Relaxed structures: amorphous SiO2/HfO2 with an oxide layer of 75% Zr and 25% Bi

Each slab has the added oxide between SiO2 below and HfO2 above. Learned potentials melted, quenched and relaxed it. DFT then relaxed only its middle, for up to 12 steps.

A slab (Bi2Hf24O111Si24Zr6), relaxed in r2SCAN:
167
Lattice="10.5 0 0 0 10.5 0 0 0 29" pbc="T T F"
O 3.003 5.303 5.088
O 2.218 7.992 5.122
O 0.328 6.162 5.321
O 0.389 10.054 5.358
O 3.948 2.685 5.642
Si 1.937 6.441 5.626
O 3.007 0.001 5.651
O 8.006 0.011 5.779
O 9.13 8.247 5.847
Si 4.059 4.326 5.934
O 5.602 4.932 5.868
Si 1.809 9.397 5.884
O 8.254 5.712 6.086
Si 9.46 9.825 6.142
Si 9.542 6.713 6.199
Si 3.913 1.186 6.361
O 5.473 0.71 6.517
Si 6.841 5.403 6.866
Si 6.946 0.243 7.023
O 2.064 6.485 7.251
O 3.537 4.511 7.415
O 1.465 8.93 7.446
O 9.767 10.467 7.632
O 6.519 6.773 7.689
O 10.076 6.903 7.726
O 3.166 1.264 7.806
O 7.048 4.171 7.921
O 6.835 9.361 7.893
O 7.665 1.368 7.974
Si 1.074 7.456 8.087
Si 9.141 1.09 8.648
Si 6.793 7.977 8.748
O 10.055 2.446 8.884
Si 2.933 4.382 8.922
O 1.295 4.343 9.105
Si 3.189 1.45 9.399
Si 7.577 4.32 9.447
O 9.144 4.731 9.417
O 3.482 3.039 9.648
O 1.382 7.341 9.632
O 8.188 8.153 9.637
Si 10.41 3.773 9.716
O 3.425 5.668 9.789
O 5.554 8.006 9.777
O 8.846 0.315 10.035
O 4.451 0.617 10.043
O 1.84 0.918 10.079
O 7.205 2.933 10.22
O 6.905 5.495 10.35
Si 2.478 6.702 10.609
Si 8.933 9.274 10.603
O 0.003 9.097 10.945
O 3.375 7.939 11.182
O 10.375 3.537 11.332
Si 4.993 7.985 11.274
Si 4.637 0.417 11.638
Si 6.794 2.675 11.769
O 1.744 5.976 11.819
Zr 1.255 10.433 11.755
Si 6.6 5.509 11.954
O 8.149 9.287 12.017
O 5.326 9.435 11.996
O 5.905 1.357 12.098
O 5.546 6.729 12.127
O 5.999 4.005 12.297
O 3.265 0.579 12.414
O 8.183 2.407 12.54
O 0.031 1.239 12.555
Si 9.797 2.649 12.563
O 7.874 5.648 12.934
Si 1.783 5.77 13.423
O 2.215 4.2 13.65
O 1.358 9.624 13.65
Zr 7.13 9.812 13.588
O 9.969 3.379 14.03
O 0.296 6.071 13.97
O 2.902 6.719 14.105
O 6.3 8.267 14.321
Zr 9.042 5.339 14.541
O 6.49 0.786 14.835
Si 2.075 10.406 14.846
O 1.899 1.573 14.937
Bi 3.296 3.2 15.026
O 3.502 9.732 15.214
O 8.624 9.718 15.249
O 8.816 7.196 15.469
Zr 3.231 7.757 15.754
Zr 0.091 2.65 15.967
O 7.441 5.274 15.989
Hf 6.764 7.395 16.007
O 1.109 10.02 16.139
O 4.888 6.76 16.215
Hf 10.239 8.381 16.189
O 8.788 2.029 16.313
O 1.375 7.274 16.314
Hf 7.549 0.506 16.376
O 9.98 4.559 16.422
O 1.96 3.815 16.548
O 6.409 9.202 17.166
O 0.404 1.571 17.784
O 3.199 8.896 17.836
O 6.261 1.208 17.864
Hf 8.463 5.218 17.852
O 10.006 6.693 17.936
O 3.232 0.978 18.018
Zr 1.162 5.191 18.04
O 6.942 6.691 18.008
O 10.131 9.261 17.977
Bi 5.089 5.113 18.116
O 3.029 6.11 18.072
Hf 4.868 10.169 18.244
Hf 1.469 10.271 18.214
O 7.15 3.951 18.661
O 9.895 4.156 18.887
O 1.761 3.586 19.308
Hf 6.595 2.27 19.533
Hf 10.325 2.372 19.547
O 4.761 3.405 19.471
Hf 3.101 7.553 19.511
Hf 3.171 2.251 19.608
Hf 10.053 7.855 19.611
O 4.995 8.766 19.645
Hf 6.829 7.782 19.689
O 1.457 8.833 19.706
O 8.358 8.936 19.844
O 8.484 1.536 19.893
O 4.944 0.899 20.038
O 1.418 0.993 20.041
O 1.339 6.303 19.951
O 4.951 6.252 19.953
O 8.44 6.321 20.027
O 3.182 2.162 21.689
O 6.679 2.163 21.685
O 10.18 2.164 21.686
O 3.182 7.41 21.672
O 6.685 7.413 21.671
O 10.189 7.41 21.669
O 3.185 4.881 21.872
O 6.684 4.884 21.864
O 10.184 4.883 21.869
O 3.183 10.135 21.876
O 6.682 10.137 21.88
O 10.185 10.137 21.874
Hf 1.434 0.751 22.168
Hf 4.933 0.752 22.172
Hf 8.434 0.752 22.169
Hf 1.435 5.998 22.152
Hf 4.934 5.999 22.151
Hf 8.434 6.001 22.15
Hf 3.184 3.416 23.27
Hf 6.683 3.419 23.265
Hf 10.182 3.417 23.268
Hf 3.183 8.659 23.26
Hf 6.684 8.661 23.261
Hf 10.185 8.66 23.257
O 1.429 2.117 23.642
O 4.935 2.12 23.645
O 8.431 2.122 23.641
O 1.433 7.362 23.628
O 4.937 7.367 23.623
O 8.436 7.368 23.623
O 1.434 4.56 23.686
O 4.935 4.565 23.686
O 8.431 4.566 23.684
O 1.434 9.804 23.689
O 4.93 9.808 23.695
O 8.437 9.809 23.69

A slab (Bi2Hf24O111Si24Zr6), relaxed in r2SCAN:
167
Lattice="10.5 0 0 0 10.5 0 0 0 29" pbc="T T F"
O 5.545 3.432 5.245
O 0.218 3.483 5.24
O 7.656 1.917 5.313
O 2.867 2.865 5.278
O 0.972 0.906 5.376
O 0.403 8.743 5.433
O 8.999 10.304 5.433
O 8.203 4.44 5.649
O 10.279 6.094 5.55
Si 1.363 2.436 5.767
Si 7.058 3.302 5.861
Si 9.795 4.607 6
O 2.228 7.192 5.963
Si 0.024 10.211 5.955
Si 4.264 2.882 6.124
Si 7.805 0.562 6.178
Si 0.621 7.326 6.173
O 6.435 10.212 6.174
O 4.045 9.175 6.423
O 4.459 1.349 6.653
Si 3.308 7.849 6.972
Si 5.028 10.358 6.956
O 4.31 6.599 7.261
O 1.403 2.57 7.388
O 6.815 3.069 7.432
O 4.238 3.925 7.381
O 10.083 4.404 7.612
O 0.079 10.281 7.592
O 8.265 0.832 7.723
O 2.075 5.135 7.793
O 0.199 7.421 7.758
Si 3.682 5.298 8.015
Si 1.043 3.939 8.188
O 2.537 8.238 8.36
O 5.268 10.115 8.535
Si 9.358 0.05 8.644
Si 7.083 3.554 9.002
Si 1.143 7.732 9.052
O 8.53 9.269 9.148
O 8.589 3.115 9.446
O 7.123 5.128 9.442
O 4.03 5.349 9.587
O 0.954 3.629 9.719
O 4.916 7.793 9.829
O 9.857 0.949 9.874
O 0.567 9.029 9.851
Si 5.096 9.392 9.986
O 6.126 2.781 10.08
O 1.246 6.585 10.205
Si 9.084 2.158 10.592
Si 7.98 8.901 10.615
Si 4.488 6.476 10.669
O 7.952 7.316 10.695
O 6.52 9.575 10.819
O 3.804 9.931 10.78
Si 7.321 5.844 10.935
Si 1.106 3.423 11.271
Si 0.318 9.303 11.41
O 5.795 6.003 11.495
O 7.905 1.606 11.6
O 2.396 2.579 11.622
Si 6.324 2.345 11.665
O 10.17 2.692 11.699
O 3.285 6.727 11.712
O 9.163 9.486 11.668
Si 1.664 6.496 11.891
O 1.059 0.097 11.981
Hf 3.201 0.837 12.03
O 8.286 5.177 12.047
O 5.109 1.393 12.055
O 1.162 4.832 12.064
O 0.868 7.997 12.229
O 6.512 3.466 12.772
Zr 9.549 0.905 13.334
O 1.707 6.393 13.66
Zr 7.948 4.412 13.923
O 3.094 0.584 13.997
O 0.721 1.822 14.029
O 3.535 4.422 14.095
O 10.301 9.687 14.192
O 8.767 2.539 14.354
Zr 1.579 4.446 14.372
O 8.037 0.155 14.518
Bi 1.585 8.45 14.473
O 9.92 5.008 14.873
O 6.726 5.709 14.894
Si 1.922 1.219 14.956
O 6.519 3.26 15.441
Zr 4.967 4.535 15.419
O 7.263 8.297 15.408
O 2.271 2.639 15.658
O 0.104 7.713 15.731
Hf 9.009 9.177 15.758
Hf 7.634 1.668 15.873
Bi 5.181 9.351 15.882
O 1.639 0.08 16.055
O 1.7 5.12 16.249
O 5.827 0.798 16.483
Hf 10.298 5.879 16.689
O 4.95 6.104 16.768
Zr 6.957 6.755 16.806
O 8.987 0.319 16.934
O 4.143 3.785 17.148
O 8.379 5.178 17.159
O 8.802 7.803 17.417
O 3.576 9.2 17.388
Hf 2.026 3.29 17.585
O 5.977 8.417 17.609
O 7.755 2.305 17.837
Hf 2.136 0.003 18.114
O 0.281 4.228 18.073
O 0.808 1.729 18.239
O 3.368 1.662 18.238
Hf 5.382 1.651 18.35
O 0.678 6.845 18.424
O 0.402 9.706 18.641
Zr 4.59 5.182 18.7
Hf 9.428 1.165 18.823
O 6.492 5.973 18.812
Hf 7.724 4.314 18.882
O 5.867 3.488 19.172
O 2.597 4.362 19.204
Hf 9.678 8.249 19.181
Hf 4.655 8.716 19.175
O 5.671 10.494 19.209
Hf 0.725 5.283 19.641
O 3.77 6.805 19.61
O 8.659 10.007 19.715
O 8.965 3.023 19.817
O 9.069 6.258 19.753
O 3.124 9.864 19.774
O 4.807 1.322 21.368
O 10.058 1.323 21.37
O 4.81 4.824 21.371
O 10.06 4.824 21.371
O 4.809 8.322 21.371
O 10.059 8.322 21.37
O 2.28 1.321 21.565
O 7.531 1.32 21.564
O 2.28 4.819 21.566
O 7.532 4.819 21.566
O 2.281 8.318 21.566
O 7.531 8.32 21.566
Hf 3.394 3.069 21.854
Hf 8.646 3.069 21.854
Hf 3.396 6.569 21.855
Hf 8.645 6.571 21.854
Hf 3.394 10.07 21.853
Hf 8.645 10.07 21.853
Hf 0.809 1.318 22.954
Hf 6.058 1.318 22.954
Hf 0.809 4.818 22.956
Hf 6.059 4.818 22.955
Hf 0.809 8.317 22.955
Hf 6.059 8.318 22.954
O 4.763 3.072 23.326
O 10.013 3.072 23.328
O 4.762 6.572 23.329
O 10.012 6.574 23.33
O 4.762 10.073 23.327
O 10.013 10.072 23.327
O 1.955 3.068 23.379
O 7.205 3.068 23.378
O 1.954 6.566 23.378
O 7.204 6.567 23.378
O 1.954 10.068 23.376
O 7.204 10.068 23.377

A slab (Bi2Hf24O111Si24Zr6), relaxed in r2SCAN:
167
Lattice="10.5 0 0 0 10.5 0 0 0 29" pbc="T T F"
O 1.528 5.65 5.298
O 10.086 7.745 5.397
O 4.692 8.739 5.438
O 2.846 0.21 5.546
O 2.357 2.89 5.499
O 7.409 8.107 5.485
O 0.362 1.265 5.573
O 3.949 4.829 5.923
O 2.122 8.178 5.917
Si 0.961 7.053 5.979
O 8.904 10.155 5.967
Si 1.901 1.433 6.061
Si 2.369 4.428 6.052
Si 8.849 8.543 6.118
Si 3.306 9.261 6.145
O 8.444 2.309 6.198
O 6.804 4.389 6.211
Si 5.981 8.136 6.249
Si 9.491 1.085 6.418
Si 5.364 5.053 6.692
O 5.612 6.641 6.732
Si 8.04 3.655 7.022
O 9.398 4.539 7.274
O 1.598 4.3 7.508
O 0.579 6.617 7.496
O 6.166 9.104 7.556
O 1.927 1.31 7.694
O 8.875 8.168 7.692
O 3.611 9.394 7.744
O 9.86 1.13 8.005
Si 0.256 5.11 8.011
O 5.057 4.369 8.123
O 7.438 3.297 8.499
Si 4.966 9.235 8.635
Si 0.757 1.27 8.81
Si 6.051 3.71 9.229
Si 8.613 8.616 9.232
O 4.856 0.029 9.589
O 0.154 5.249 9.601
O 0.575 2.609 9.686
O 4.875 7.931 9.653
O 7.216 9.332 9.685
O 9.652 9.725 9.723
O 5.125 2.542 9.809
O 1.308 0.182 9.935
O 8.753 7.452 10.344
O 6.555 4.575 10.469
Si 5.174 1.199 10.644
Si 0.102 10.2 10.936
O 6.679 0.912 11.219
Si 0.406 5.261 11.187
Si 7.003 9.838 11.212
Si 0.459 2.477 11.3
Si 4.966 7.731 11.27
O 1.968 5.543 11.574
O 10.132 1.105 11.656
O 10.326 3.863 11.802
O 4.231 1.195 11.936
O 1.934 2.458 11.928
O 5.776 6.48 11.862
O 3.492 7.639 11.914
Si 9.286 7.751 11.883
O 5.744 9.037 11.892
Si 6.261 4.926 12.015
O 10.201 6.412 11.995
O 0.089 8.927 11.99
O 8.236 9.424 12.153
Si 2.845 1.404 12.719
O 5.107 4 12.678
Si 2.551 6.585 12.676
O 2.088 10.491 12.818
O 7.584 4.787 12.931
O 8.402 7.313 13.195
O 1.577 7.461 13.67
O 3.156 5.687 13.911
O 3.165 2.133 14.182
Zr 7.551 8.945 14.206
Zr 1 9.48 14.207
O 7.222 0.383 14.642
Zr 4.448 4.063 14.561
Hf 8.184 5.684 14.578
O 0.319 0.942 14.721
O 5.543 8.824 14.936
O 9.498 9.166 14.909
O 5.861 5.528 14.981
O 10.303 5.6 15.252
Bi 4.928 0.356 15.364
O 2.654 10.261 15.424
Bi 8.835 1.603 15.471
Hf 1.825 6.297 15.493
O 7.525 7.373 15.55
Zr 1.752 1.828 15.916
O 5.47 2.978 15.903
O 2.718 4.239 15.933
O 8.159 4.19 15.96
O 1.077 8.291 16.012
Hf 5.474 7.137 16.143
O 3.429 7.485 16.228
O 0.143 2.889 16.645
O 8.853 0.13 17.045
Zr 9.744 8.718 17.028
Zr 9.874 4.75 17.189
Hf 2.54 9.201 17.32
O 1.217 0.366 17.428
O 9.27 6.808 17.37
O 4.481 10.331 17.445
Hf 6.532 3.732 17.509
O 1.396 5.75 17.513
O 3.003 2.108 17.569
O 4.784 5.445 17.551
O 7.198 1.945 17.949
Hf 3.078 4.121 17.992
O 6.133 7.615 17.977
O 8.155 4.734 18.333
O 0.791 8.536 18.438
O 4.911 3.203 18.768
O 8.492 8.81 18.808
Hf 8.181 0.354 18.947
O 3.203 8.042 18.921
Hf 4.73 1.214 19.004
O 1.407 3.473 18.998
Hf 8.173 6.749 19.15
Hf 1.295 1.536 19.159
Hf 4.773 6.751 19.206
Hf 1.379 6.847 19.271
O 6.327 0.214 19.738
O 2.979 0.523 19.721
O 10.007 0.699 19.688
O 3.058 5.555 19.665
O 10.05 5.986 19.701
O 6.473 5.831 19.822
O 1.241 1.663 21.371
O 4.742 1.662 21.373
O 8.244 1.664 21.372
O 1.244 6.911 21.37
O 4.743 6.912 21.368
O 8.242 6.914 21.37
O 1.247 4.386 21.567
O 4.745 4.385 21.567
O 8.245 4.387 21.566
O 1.249 9.636 21.568
O 4.745 9.635 21.568
O 8.245 9.637 21.567
Hf 2.997 0.25 21.858
Hf 6.495 0.251 21.857
Hf 9.997 0.25 21.855
Hf 2.995 5.5 21.854
Hf 6.495 5.5 21.854
Hf 9.996 5.5 21.853
Hf 1.245 2.914 22.955
Hf 4.745 2.915 22.957
Hf 8.245 2.915 22.955
Hf 1.246 8.164 22.954
Hf 4.745 8.162 22.955
Hf 8.244 8.164 22.954
O 2.993 1.622 23.327
O 6.495 1.622 23.327
O 9.995 1.618 23.327
O 2.997 6.871 23.324
O 6.493 6.871 23.325
O 9.994 6.868 23.325
O 2.995 4.063 23.384
O 6.496 4.062 23.381
O 9.995 4.06 23.378
O 2.996 9.312 23.386
O 6.495 9.312 23.383
O 9.996 9.308 23.378

A slab (Bi2Hf24O111Si24Zr6), relaxed in r2SCAN:
167
Lattice="10.5 0 0 0 10.5 0 0 0 30" pbc="T T F"
O 2.196 9.582 5.494
O 3.457 1.497 5.633
O 4.907 9.695 5.652
O 2.229 6.995 5.779
O 3.56 4.339 5.876
O 10.252 8.343 6.009
Si 3.481 10.419 6.064
Si 1.383 8.343 6.213
O 7.583 8.795 6.264
Si 2.72 5.62 6.543
Si 3.714 2.834 6.563
Si 6.082 9.27 6.729
O 9.355 0.16 6.849
O 10.402 2.577 6.774
O 1.267 4.969 6.863
Si 9.071 9.065 6.92
O 5.261 2.635 7.083
O 6.335 0.138 7.544
Si 0.986 3.529 7.538
Si 9.438 1.567 7.63
O 5.471 8.047 7.593
O 2.467 2.821 7.66
O 3.37 10.364 7.705
O 7.912 2.169 7.783
O 3.667 6.087 7.789
O 1.453 8.596 7.819
Si 6.341 1.71 7.899
O 9.073 8.654 8.509
Si 4.519 7.212 8.602
Si 2.511 9.425 8.722
O 0.241 3.894 8.911
O 10.253 1.353 9.024
O 9.43 6.233 9.249
O 3.45 8.221 9.313
O 5.86 2.026 9.398
O 5.293 6.571 9.834
Si 9.024 7.667 9.787
O 1.698 10.163 9.866
Si 10.094 4.921 10.016
Si 0.633 0.829 10.262
O 7.614 7.393 10.481
O 1.614 2.015 10.74
O 8.829 4.138 10.684
Si 5.844 2.037 10.991
Si 6.113 7.373 11.007
O 9.949 8.282 10.973
O 0.609 5.402 11.184
O 5.788 8.955 11.199
O 4.288 1.753 11.447
O 10.186 0.311 11.458
O 6.784 0.837 11.474
O 6.493 3.37 11.647
Si 2.783 2.335 11.778
Bi 2.643 6.05 11.826
O 2.873 3.908 12.019
Si 8.02 3.835 12.058
Si 9.684 9.415 12.117
Si 6.596 9.935 12.231
O 5.71 6.637 12.349
O 8.12 9.446 12.544
O 8.894 2.763 12.911
O 7.899 5.138 13.038
O 2.482 1.78 13.282
O 2.719 9.366 13.334
O 1.488 6.965 13.387
O 0.024 9.066 13.446
O 5.681 10.125 13.536
O 3.773 5.406 13.712
Si 1.489 8.516 13.928
Zr 3.91 0.371 14.032
Bi 9.889 5.642 13.997
O 0.853 4.114 14.222
Zr 2.821 3.777 14.331
Zr 5.839 6.027 14.253
O 4.532 2.357 14.654
Zr 9.085 2.368 14.845
O 7.051 7.425 14.93
O 7.175 1.918 14.99
O 10.442 0.954 15.218
O 6.116 4.346 15.288
Si 5.887 2.754 15.504
O 1.6 8.481 15.562
O 9.082 4.234 15.678
O 4.445 6.685 15.84
O 3.723 10.294 15.854
O 9.328 6.861 16.22
O 3.113 4.34 16.26
Hf 7.714 8.21 16.624
Hf 3.76 8.523 16.663
Si 10.218 0.468 16.763
O 9.493 9.468 16.755
Si 3.622 5.703 16.908
O 5.717 8.575 16.971
O 5.67 2.395 17.057
O 9.062 1.594 17.202
O 2.434 6.783 17.215
Zr 0.542 7.504 17.167
Zr 8.763 5.182 17.434
O 1.014 0.775 17.72
O 7.253 6.499 17.761
O 0.022 5.674 18.188
O 4.462 5.721 18.317
O 7.678 3.808 18.657
O 3.89 8.52 18.716
O 0.631 8.577 18.702
O 7.396 8.754 18.764
O 3.587 3.307 18.856
Hf 5.729 7.501 18.949
Hf 5.394 2.23 18.954
O 0.253 3.093 19.018
O 4.053 0.819 19.248
Hf 2.021 1.969 19.151
Hf 8.89 2.117 19.162
O 7.014 1.148 19.582
O 9.408 0.39 19.991
O 2.092 5.723 20.219
Hf 0.375 4.75 20.276
Hf 3.792 4.766 20.255
O 9.075 5.745 20.339
O 1.86 0.43 20.387
O 5.766 6.032 20.395
Hf 0.362 9.484 20.389
Hf 3.611 9.677 20.364
Hf 7.596 9.828 20.366
Hf 7.404 4.786 20.496
O 5.587 3.384 20.702
O 5.602 8.838 20.698
O 2.07 3.239 20.861
O 8.934 3.219 20.907
O 2.115 8.48 20.93
O 9.097 8.566 20.927
O 0.335 4.479 22.509
O 3.834 4.478 22.51
O 7.336 4.48 22.509
O 0.334 9.728 22.491
O 3.831 9.727 22.49
O 7.333 9.727 22.492
O 0.336 1.956 22.7
O 3.839 1.954 22.699
O 7.338 1.956 22.701
O 0.335 7.201 22.692
O 3.836 7.202 22.693
O 7.335 7.201 22.692
Hf 2.088 3.07 22.995
Hf 5.587 3.07 22.996
Hf 9.086 3.072 22.995
Hf 2.086 8.319 22.975
Hf 5.586 8.318 22.975
Hf 9.086 8.317 22.975
Hf 0.337 0.481 24.078
Hf 3.837 0.48 24.078
Hf 7.337 0.481 24.08
Hf 0.335 5.737 24.088
Hf 3.835 5.739 24.089
Hf 7.335 5.738 24.09
O 2.087 9.693 24.444
O 5.584 9.693 24.442
O 9.089 9.691 24.443
O 2.087 1.631 24.515
O 5.589 1.631 24.517
O 9.087 1.63 24.517
O 2.084 4.446 24.464
O 5.585 4.446 24.464
O 9.084 4.446 24.464
O 2.084 6.888 24.509
O 5.585 6.888 24.51
O 9.085 6.887 24.51

A slab (Bi2Hf24O111Si24Zr6), relaxed in r2SCAN:
167
Lattice="10.5 0 0 0 10.5 0 0 0 29" pbc="T T F"
O 2.8 1.732 5.005
O 3.78 4.45 5.098
O 2.109 9.531 5.237
O 5.702 6.305 5.353
O 2.849 6.98 5.43
Si 4.111 5.93 5.749
Si 3.501 2.99 5.787
O 8.087 7.658 5.823
Si 2.239 0.499 5.936
O 0.204 7.961 6.136
Si 1.842 8.138 6.079
O 8.111 5.045 6.226
Si 7.133 6.383 6.225
O 4.866 2.257 6.277
O 9.102 10.183 6.341
O 0.777 1.049 6.362
Si 9.228 8.556 6.593
O 8.94 2.442 6.65
Si 9.775 1.052 6.95
O 2.535 3.349 7.052
O 3.264 0.193 7.217
Si 8.142 3.76 7.251
O 4.159 5.885 7.373
O 6.579 3.515 7.529
O 2.259 8.384 7.648
Si 5.511 2.351 7.752
O 6.653 6.576 7.767
O 4.837 8.443 7.781
Si 3.508 9.333 8.111
Si 5.133 6.892 8.216
O 8.918 8.432 8.183
O 6.283 1.079 8.397
O 9.939 0.973 8.57
Si 2.794 3.078 8.621
O 4.367 2.756 8.82
O 8.663 4.085 8.762
O 1.88 1.878 9.039
O 2.491 4.491 9.313
Si 0.513 1.434 9.73
O 4.428 6.572 9.663
O 3.307 9.688 9.679
Si 8.645 8.652 9.765
Si 6.943 0.873 9.864
O 7.912 10.088 9.938
Si 3.007 5.793 10.102
O 1.703 6.752 10.134
O 7.791 2.16 10.246
Si 8.854 3.349 10.199
O 10.331 2.714 10.424
O 10.136 8.518 10.371
O 7.623 7.683 10.646
O 1.124 0.384 10.803
O 5.721 0.855 10.892
Si 0.787 7.658 11.133
Si 2.49 10.011 11.068
O 8.573 4.26 11.493
O 3.385 5.212 11.556
O 1.894 8.679 11.763
O 3.578 0.126 12.121
Si 6.814 7.86 12.064
O 5.798 9.103 12.06
Si 5.224 0.108 12.222
O 0.037 6.811 12.258
O 6.189 3.771 12.524
O 5.871 6.62 12.492
Si 7.787 3.871 12.875
Zr 4.772 5.069 12.856
O 7.92 8.043 13.284
O 5.765 0.784 13.575
O 8.229 2.514 13.653
O 8.088 5.174 13.848
Hf 9.811 6.726 14.065
O 3.418 5.13 14.372
O 0.594 5.255 14.536
O 0.273 1.362 14.617
O 0.097 8.438 14.74
Si 7.546 8.433 14.907
Zr 7.107 1.402 15
O 5.986 8.586 15.147
O 8.266 9.878 15.124
Si 2.043 5.063 15.249
O 6.337 3.328 15.36
Bi 3.615 1.881 15.646
O 8.277 7.119 15.59
Zr 10.408 10.248 15.61
Bi 4.155 7.628 15.711
Zr 7.252 4.968 15.841
Hf 10.384 2.91 15.904
O 1.878 3.56 15.88
O 2.089 0.513 16.302
O 5.513 0.95 16.305
O 8.935 1.397 16.32
O 9.064 4.303 16.259
O 5.5 6.104 16.274
O 2.205 6.247 16.334
O 3.672 2.301 17.8
O 0.276 2.33 17.873
O 3.913 7.683 17.869
O 0.121 10.22 17.897
O 7.222 4.978 18.038
O 0.165 7.508 18.066
O 7.196 2.27 18.151
O 0.272 5.035 18.211
O 7.294 7.457 18.201
O 7.239 10.252 18.194
Hf 1.987 0.954 18.33
O 3.722 5.115 18.299
O 3.755 10.343 18.301
Hf 5.527 1.006 18.383
Zr 8.874 1.089 18.411
Hf 1.93 6.264 18.381
Zr 5.514 6.292 18.451
Hf 9.025 6.354 18.509
Hf 0.278 3.639 19.642
Hf 3.698 3.64 19.628
Hf 7.209 3.637 19.64
Hf 0.22 8.897 19.591
O 2.047 7.768 19.749
Hf 3.777 8.901 19.658
Hf 7.241 8.874 19.669
O 1.995 2.476 19.76
O 5.382 2.502 19.808
O 9.037 2.532 19.848
O 5.449 7.738 19.913
O 9.031 7.735 19.979
O 1.852 10.273 20.03
O 1.955 5.008 20.119
O 5.569 5.003 20.096
O 8.936 5.039 20.073
O 5.532 10.254 20.113
O 9.042 10.261 20.067
O 0.234 3.868 21.766
O 3.735 3.867 21.762
O 7.235 3.866 21.764
O 0.233 9.117 21.762
O 3.735 9.116 21.763
O 7.234 9.116 21.764
O 0.234 1.144 21.96
O 3.735 1.143 21.959
O 7.235 1.144 21.96
O 0.236 6.395 21.956
O 3.735 6.394 21.96
O 7.236 6.393 21.96
Hf 1.984 0.031 22.245
Hf 5.485 0.03 22.247
Hf 8.983 0.032 22.247
Hf 1.984 5.281 22.248
Hf 5.485 5.281 22.248
Hf 8.985 5.281 22.247
Hf 0.235 2.617 23.348
Hf 3.735 2.617 23.346
Hf 7.235 2.618 23.348
Hf 0.235 7.866 23.346
Hf 3.735 7.867 23.347
Hf 7.236 7.866 23.347
O 1.988 3.911 23.72
O 5.481 3.912 23.721
O 8.982 3.913 23.722
O 1.983 9.162 23.718
O 5.484 9.161 23.72
O 8.983 9.161 23.72
O 1.984 1.47 23.77
O 5.485 1.471 23.772
O 8.985 1.472 23.772
O 1.984 6.721 23.772
O 5.486 6.721 23.772
O 8.987 6.72 23.772
